Relaxed crystal structures

Ba2Si5O12 (P213), relaxed in r2SCAN0:
{"group": "P2_13", "cell": {"a": 9.519}, "sites": [["Ba", "4a", 0.068, 0.068, 0.068], ["Ba", "4a", 0.291, 0.291, 0.291], ["Si", "4a", 0.5881, 0.5881, 0.5881], ["Si", "4a", 0.8622, 0.8622, 0.8622], ["Si", "12b", 0.6258, 0.4483, 0.2801], ["O", "12b", 0.6495, 0.5012, 0.4374], ["O", "12b", 0.7691, 0.4748, 0.1934], ["O", "12b", 0.5745, 0.2873, 0.2723], ["O", "12b", 0.5135, 0.5422, 0.1932]]}

Ba3SiO5 (Pa-3), relaxed in r2SCAN0:
{"group": "Pa-3", "cell": {"a": 10.742}, "sites": [["Ba", "24d", 0.2494, 0.0133, 1.0062], ["Si", "8c", 0.2635, 0.2635, 0.2635], ["O", "4a", 0, 0, 0], ["O", "4b", 0.5, 0.5, 0.5], ["O", "8c", 0.1765, 0.1765, 0.1765], ["O", "24d", 0.4113, 0.2494, 0.2268]]}

Ba2SiO4 (I-43d), relaxed in r2SCAN0:
{"group": "I-43d", "cell": {"a": 11.224}, "sites": [["Ba", "24d", 0.0313, 0, 0.25], ["Si", "12a", 0.375, 0, 0.25], ["O", "48e", 0.2902, 0.096, 0.3182]]}

SiO2 (Pa-3), relaxed in r2SCAN0:
{"group": "Pa-3", "cell": {"a": 4.409}, "sites": [["Si", "4a", 0, 0, 0], ["O", "8c", 0.3445, 0.3445, 0.3445]]}

BaSiO3 (Pm-3m), relaxed in r2SCAN0:
{"group": "Pm-3m", "cell": {"a": 3.764}, "sites": [["Ba", "1a", 0, 0, 0], ["Si", "1b", 0.5, 0.5, 0.5], ["O", "3c", 0, 0.5, 0.5]]}

Ba2SiO4 (P213), relaxed in r2SCAN0:
{"group": "P2_13", "cell": {"a": 8.096}, "sites": [["Ba", "4a", 0.2682, 0.2682, 0.2682], ["Ba", "4a", 0.7169, 0.7169, 0.7169], ["Si", "4a", 0.0137, 0.0137, 0.0137], ["O", "4a", 0.8988, 0.8988, 0.8988], ["O", "12b", -0.0032, 0.207, 0.9609]]}
